Relaxed point defects in C4H6O3N2 (P212121)

Each is one defect in a periodic cell, named by the atoms that it adds and removes. Nearby atoms may have rearranged, and its site needn't be the most stable one. Unless it was free, the lattice is the bulk crystal's, which may come from another functional.

B in place of one C atom (BC31H48N16O24, atomic moments summing to 0.8 μB), relaxed in r2SCAN+rVV10:
120
Lattice="6.3077 -7.8321 0 -6.3077 -7.8321 0 0 0 -10.6874" pbc="T T T"
O -0.859 -6.015 -10.315
H 2.237 -3.485 -10.271
O -0.953 -13.96 -10.162
H 2.243 -11.267 -10.226
O -0.803 -9.342 -10.246
H -5.175 -7.794 -10.109
O -0.853 -1.609 -10.077
H 0.996 -7.797 -10.008
C 2.286 -5.439 -9.968
C -4.026 -5.391 -9.936
O 2.203 -4.209 -9.51
O 2.295 -12.01 -9.442
N -1.683 -9.201 -9.334
H -0.834 -11.967 -9.212
N 4.559 -9.211 -9.199
H -4.05 -8.675 -9.059
C -4.667 -7.787 -9.15
C 1.541 -7.776 -9.071
H 2.136 -8.679 -8.981
C -3.89 -6.478 -8.884
C 2.355 -6.479 -8.867
H -1.082 -4.198 -8.764
H -2.828 -6.6 -8.642
H 3.413 -6.641 -8.627
N -1.627 -10.124 -8.453
C -0.806 -11.34 -8.319
N -1.743 -2.231 -8.25
H -0.293 -15.052 -8.147
H 0.224 -11.101 -8.046
H -0.355 -7.151 -8.033
C -0.959 -3.45 -7.974
C -5.565 -7.488 -7.926
C 0.685 -7.418 -7.83
H 0.098 -3.224 -7.822
N -4.738 -6.292 -7.695
N 1.533 -6.219 -7.672
H -3.542 -10.519 -7.55
H 2.648 -10.449 -7.386
H -2.349 -12.61 -7.343
C -2.482 -10.411 -7.288
C -1.72 -11.749 -7.14
C 3.677 -10.196 -7.093
H -5.524 -8.179 -7.081
H 0.737 -8.087 -6.963
N 1.601 -5.288 -6.806
N 1.616 -13.283 -6.74
C -1.808 -3.624 -6.688
O -2.255 -8.175 -6.57
H -2.406 -4.529 -6.629
O 3.972 -7.881 -6.505
H -1.208 -11.859 -6.191
C 3.601 -9.017 -6.152
C -2.385 -9.414 -6.148
O 0.72 -13.502 -5.856
O 0.723 -5.384 -5.883
H -2.178 -7.482 -5.779
H -1.237 -3.492 -5.774
O 0.734 -2.013 -5.771
O 0.445 -10.299 -5.716
H 4.062 -6.834 -5.516
O -2.486 -9.761 -4.978
O 3.083 -9.329 -5.014
H 1 -4.264 -4.923
H 0.871 -12.447 -4.827
O -2.18 -6.391 -4.839
O 4.067 -6.035 -4.833
H -4.138 -7.769 -4.641
H 1.989 -7.367 -4.619
C 0.924 -2.336 -4.605
C 0.738 -10.532 -4.545
H -0.303 -6.766 -4.278
O 1.128 -3.556 -4.171
O 0.939 -11.747 -4.058
B 2.231 -8.424 -4.102
N -1.218 -6.421 -3.951
N 4.89 -6.372 -3.866
C -4.651 -7.834 -3.688
H -2.522 -3.723 -3.661
H -2.136 -11.433 -3.626
C 0.951 -9.388 -3.622
H 0.004 -8.864 -3.45
H -5.238 -6.933 -3.527
C 0.841 -1.303 -3.498
H -0.218 -1.152 -3.252
N -1.109 -5.284 -3.198
N -1.48 -13.353 -2.947
C -2.273 -4.446 -2.88
C -2.259 -12.113 -2.777
H -2.743 -8.534 -2.735
C 2.752 -8.557 -2.553
H -3.163 -5.034 -2.628
H 2.99 -4.519 -2.643
C -3.763 -8.234 -2.484
N 1.69 -9.563 -2.363
N -4.646 -9.405 -2.313
H 3.733 -8.988 -2.332
H 0.377 -13.061 -1.926
H 2.592 -7.714 -1.868
C -0.54 -5.167 -1.833
H 0.534 -4.943 -1.834
H -0.981 -3.014 -1.768
C -0.692 -13.178 -1.711
H -3.775 -7.578 -1.61
C -1.49 -3.966 -1.636
C -1.451 -11.853 -1.486
H -0.805 -10.981 -1.514
N 1.496 -10.386 -1.407
N 1.544 -2.473 -1.421
O -0.745 -7.502 -1.316
O 5.52 -7.646 -1.137
C -0.755 -6.279 -0.821
C -0.846 -14.259 -0.655
H -2.034 -3.966 -0.696
H -2.049 -11.851 -0.581
H -0.84 -8.21 -0.56
O -3.881 -10.207 -0.503
O 2.352 -10.24 -0.463
O 2.365 -5.761 -0.46
H 5.436 -8.372 -0.37
O -4.111 -5.676 -0.44
